Relaxed structures from a DFT study of an adlayer of C6H6 on Si-terminated hexagonal MoSi2(10-11)

They can include metastable forms and reference structures, such as a clean host or a free molecule. Learned potentials proposed many of the starting structures, and made any amorphous part.

A slab (C30H30Mo18Si42), relaxed in rev-vdW-DF2 with the first 27 atoms held:
120
Lattice="10.3614 0 0 -1.1248 10.3002 0 0 0 25" pbc="T T F"
Si 4.466 0.665 6
Si 9.451 2.389 6.018
Si 7.545 4.098 6
Si 2.169 5.822 6.018
Si 0.262 7.532 6
Si 5.248 9.255 6.018
Si 1.502 1.751 6.596
Si 4.58 5.184 6.596
Si 7.659 8.617 6.596
Si 7.383 1.099 7.139
Mo 5.476 2.832 7.148
Si 0.1 4.532 7.139
Mo 8.555 6.265 7.148
Si 3.179 7.965 7.139
Mo 1.273 9.699 7.148
Mo 9.818 0.487 7.717
Mo 2.536 3.92 7.717
Mo 5.614 7.354 7.717
Si 3.408 1.566 8.296
Mo 8.417 3.292 8.287
Si 6.487 4.999 8.296
Mo 1.134 6.726 8.287
Si -0.796 8.433 8.296
Mo 4.213 10.159 8.287
Si 0.491 2.657 8.839
Si 3.57 6.09 8.839
Si 6.649 9.524 8.839
Si 1.382 0.375 9.345
Si 6.371 2.077 9.419
Si 4.476 3.783 9.42
Si 9.45 5.556 9.418
Si 7.521 7.231 9.376
Si 2.16 8.963 9.406
Si 1.492 4.875 10.021
Si 8.758 1.46 10.068
Si 4.569 8.336 10.058
Si 4.285 0.756 10.536
Si 0.064 7.722 10.541
Mo 8.477 9.413 10.473
Mo 2.374 2.518 10.56
Si 7.368 4.235 10.568
Mo 5.429 5.962 10.605
Mo 9.786 3.626 11.104
Mo 2.507 7.044 11.144
Mo 6.69 0.194 11.159
Mo 1.005 9.895 11.532
Mo 5.256 3.034 11.743
Mo 8.42 6.484 11.671
Si 0.282 1.254 11.806
Si 3.344 4.683 11.764
Si 6.54 8.194 11.824
Si 0.45 5.902 12.14
Si 7.712 2.36 12.243
Si 3.255 9.239 12.445
Si 1.324 3.609 12.72
Si 4.533 7.053 12.733
Si 8.763 0.039 12.843
Si 3.36 1.377 12.759
Si 6.435 5.01 12.776
Si 9.369 8.652 12.82
H 8.953 4.669 13.771
C 8.584 5.709 13.918
C 4.559 3.129 14.118
H 5.534 2.648 14.348
C 3.477 8.927 14.349
H 2.475 2.723 14.383
H 3.021 6.863 14.423
C 3.455 2.14 14.46
C 7.161 5.575 14.459
C 3.96 7.472 14.511
H 6.745 6.597 14.6
H 4.613 5.303 14.682
H 0.01 6.908 14.666
H 4.277 9.607 14.713
H 0.116 1.331 14.838
C 9.472 6.345 14.946
H 1.374 9.544 14.922
C 4.323 4.303 14.992
C 2.275 9.015 15.249
H 7.4 0.693 15.519
H 0.065 3.672 15.686
H 7.423 8.798 15.749
C 7.185 4.85 15.776
C 0.282 1.534 15.9
C 3.503 1.756 15.895
C 4.433 7.3 15.924
H 6.42 4.129 16.059
H 3.287 0.75 16.24
H 5.341 6.76 16.19
C 3.885 4.111 16.27
C 9.229 6.099 16.262
C 0.248 2.844 16.374
H -0.597 9.75 16.4
C 7.426 0.188 16.49
C 2.373 8.457 16.481
C 8.173 5.182 16.642
C 6.948 9.26 16.62
C 0.52 0.476 16.778
C 3.695 2.774 16.771
H 3.762 4.966 16.936
C 3.598 7.784 16.876
H -0.463 6.504 17.027
H 1.552 8.55 17.199
H 6.313 1.742 17.492
C 6.826 0.784 17.599
H 8.205 4.719 17.631
C 0.46 3.097 17.73
H 3.657 2.594 17.848
H 3.834 7.661 17.936
C 7.004 8.628 17.862
H 7.511 7.665 17.959
C 0.72 0.726 18.135
H 0.446 4.124 18.101
C 0.692 2.039 18.611
C 6.876 0.149 18.843
H -0.238 10.197 18.826
C 6.405 9.222 18.974
H 6.408 0.615 19.712
H 0.848 2.237 19.674
H 6.448 8.729 19.948

A slab (C30H30Mo18Si42), relaxed in rev-vdW-DF2 with the first 27 atoms held:
120
Lattice="10.3614 0 0 -1.1248 10.3002 0 0 0 25" pbc="T T F"
Si 4.466 0.665 6
Si 9.451 2.389 6.018
Si 7.545 4.098 6
Si 2.169 5.822 6.018
Si 0.262 7.532 6
Si 5.248 9.255 6.018
Si 1.502 1.751 6.596
Si 4.58 5.184 6.596
Si 7.659 8.617 6.596
Si 7.383 1.099 7.139
Mo 5.476 2.832 7.148
Si 0.1 4.532 7.139
Mo 8.555 6.265 7.148
Si 3.179 7.965 7.139
Mo 1.273 9.699 7.148
Mo 9.818 0.487 7.717
Mo 2.536 3.92 7.717
Mo 5.614 7.354 7.717
Si 3.408 1.566 8.296
Mo 8.417 3.292 8.287
Si 6.487 4.999 8.296
Mo 1.134 6.726 8.287
Si -0.796 8.433 8.296
Mo 4.213 10.159 8.287
Si 0.491 2.657 8.839
Si 3.57 6.09 8.839
Si 6.649 9.524 8.839
Si 1.382 0.375 9.344
Si 6.37 2.078 9.419
Si 4.476 3.782 9.421
Si 9.45 5.555 9.419
Si 7.522 7.231 9.376
Si 2.16 8.963 9.405
Si 1.491 4.877 10.022
Si 8.757 1.461 10.067
Si 4.568 8.336 10.057
Si 4.284 0.757 10.534
Si 0.063 7.723 10.539
Mo 8.476 9.413 10.473
Mo 2.374 2.519 10.559
Si 7.369 4.236 10.57
Mo 5.428 5.963 10.605
Mo 9.787 3.625 11.109
Mo 2.506 7.047 11.143
Mo 6.689 0.194 11.157
Mo 1.004 9.895 11.53
Mo 5.257 3.034 11.748
Mo 8.418 6.485 11.672
Si 0.28 1.252 11.8
Si 3.347 4.687 11.762
Si 6.537 8.193 11.822
Si 0.448 5.911 12.145
Si 7.711 2.36 12.244
Si 3.259 9.245 12.438
Si 1.333 3.626 12.712
Si 4.527 7.054 12.735
Si 8.758 0.035 12.84
Si 3.355 1.378 12.755
Si 6.435 5.016 12.777
Si 9.369 8.655 12.82
H 8.948 4.688 13.791
C 8.575 5.727 13.931
C 4.532 3.142 14.127
H 2.441 2.745 14.332
H 5.51 2.661 14.344
C 3.479 8.94 14.342
H 3.013 6.876 14.426
C 3.423 2.156 14.452
C 7.146 5.604 14.459
C 3.954 7.483 14.512
H 6.733 6.631 14.574
H 4.628 5.31 14.691
H 0.004 6.919 14.676
H 4.282 9.616 14.703
H 0.065 1.346 14.797
H 1.378 9.567 14.909
C 4.3 4.318 14.992
C 9.452 6.38 14.957
C 2.277 9.04 15.242
H 7.336 0.755 15.479
H -0.052 3.686 15.647
C 7.15 4.912 15.793
H 7.353 8.865 15.776
C 0.211 1.552 15.862
C 3.409 1.793 15.89
C 4.426 7.318 15.926
H 6.382 4.197 16.082
H 3.163 0.795 16.237
H 5.333 6.776 16.195
C 0.142 2.86 16.336
C 3.818 4.144 16.257
C 9.186 6.175 16.275
H -0.631 9.773 16.361
C 7.353 0.275 16.463
C 2.372 8.488 16.477
C 6.872 9.35 16.631
C 0.459 0.497 16.741
C 8.121 5.273 16.666
C 3.584 2.818 16.763
H 3.694 5.007 16.914
C 3.594 7.811 16.875
H -0.514 6.597 17.038
H 1.552 8.589 17.194
H 6.229 1.854 17.413
C 6.742 0.9 17.551
C 0.329 3.115 17.695
H 8.137 4.841 17.67
H 3.502 2.649 17.838
H 3.829 7.694 17.935
C 6.917 8.751 17.89
H 7.422 7.791 18.016
C 0.635 0.75 18.101
H 0.287 4.142 18.067
C 0.571 2.061 18.578
C 6.781 0.298 18.81
H -0.317 10.223 18.794
C 6.308 9.375 18.98
H 0.708 2.261 19.643
H 6.304 0.786 19.663
H 6.343 8.907 19.966
